Relaxed point defects in SrPdSe (Cmcm)

Each is one defect in a periodic cell, named by the atoms that it adds and removes. Nearby atoms may have rearranged, and its site needn't be the most stable one. Unless it was free, the lattice is the bulk crystal's, which may come from another functional.

One Se vacancy (Pd24Se23Sr24), relaxed in r2SCAN:
71
Lattice="0 7.8864 -6.1581 0 -15.7729 0 -18.1821 0 0" pbc="T T T"
Pd -15.278 -3.971 -6.122
Pd -9.091 -3.959 -6.142
Pd -2.904 -3.971 -6.122
Pd 0 0.167 -6.111
Pd -9.091 3.927 -6.145
Pd 0 -7.617 -5.964
Sr -15.384 -6.669 -4.619
Sr -2.799 -6.669 -4.619
Sr -9.091 -6.629 -4.619
Se -12.21 -6.011 -4.619
Se -5.972 -6.011 -4.619
Sr -12.099 -2.749 -4.619
Sr -6.083 -2.749 -4.619
Sr 0 -2.476 -4.619
Se -15.13 -1.993 -4.619
Se -9.091 -1.984 -4.619
Se -3.052 -1.993 -4.619
Sr -15.221 1.272 -4.619
Sr -9.091 1.25 -4.619
Sr -2.961 1.272 -4.619
Se -12.153 1.878 -4.619
Se -6.029 1.878 -4.619
Se 0 2.171 -4.619
Sr -12.101 5.136 -4.619
Sr -6.081 5.136 -4.619
Sr 0 5.421 -4.619
Se -15.11 5.86 -4.619
Se -9.091 5.901 -4.619
Se -3.072 5.86 -4.619
Pd 0 -7.617 -3.273
Pd -12.144 -7.956 -3.066
Pd -6.038 -7.956 -3.066
Pd -15.278 -3.971 -3.115
Pd -9.091 -3.959 -3.095
Pd -2.904 -3.971 -3.115
Pd -12.13 -0.064 -3.066
Pd -6.052 -0.064 -3.066
Pd 0 0.167 -3.126
Pd -9.091 3.927 -3.093
Pd -15.145 -11.836 -3.048
Pd -3.037 -11.836 -3.048
Se -15.191 -5.908 -1.556
Se -2.991 -5.908 -1.556
Sr 0 -5.081 -1.601
Se -15.191 -13.795 -1.523
Se -9.091 -13.788 -1.539
Se -2.991 -13.795 -1.523
Sr -12.146 -13.162 -1.533
Sr -6.036 -13.162 -1.533
Sr 0 -12.967 -1.478
Se -12.105 -9.926 -1.533
Se -6.077 -9.926 -1.533
Se 0 -9.611 -1.546
Sr -9.091 -9.158 -1.543
Sr -15.121 -9.148 -1.545
Sr -3.061 -9.148 -1.545
Se -9.091 -5.902 -1.54
Sr -12.146 -5.276 -1.546
Sr -6.036 -5.276 -1.546
Se -12.105 -2.04 -1.546
Se -6.077 -2.04 -1.546
Se 0 -1.725 -1.533
Sr -15.121 -1.261 -1.534
Sr -9.091 -1.271 -1.536
Sr -3.061 -1.261 -1.534
Pd -12.13 -7.95 -0.013
Pd -6.052 -7.95 -0.013
Pd -15.145 -3.949 -0.031
Pd -3.037 -3.949 -0.031
Pd -12.144 -0.069 -0.013
Pd -6.038 -0.069 -0.013
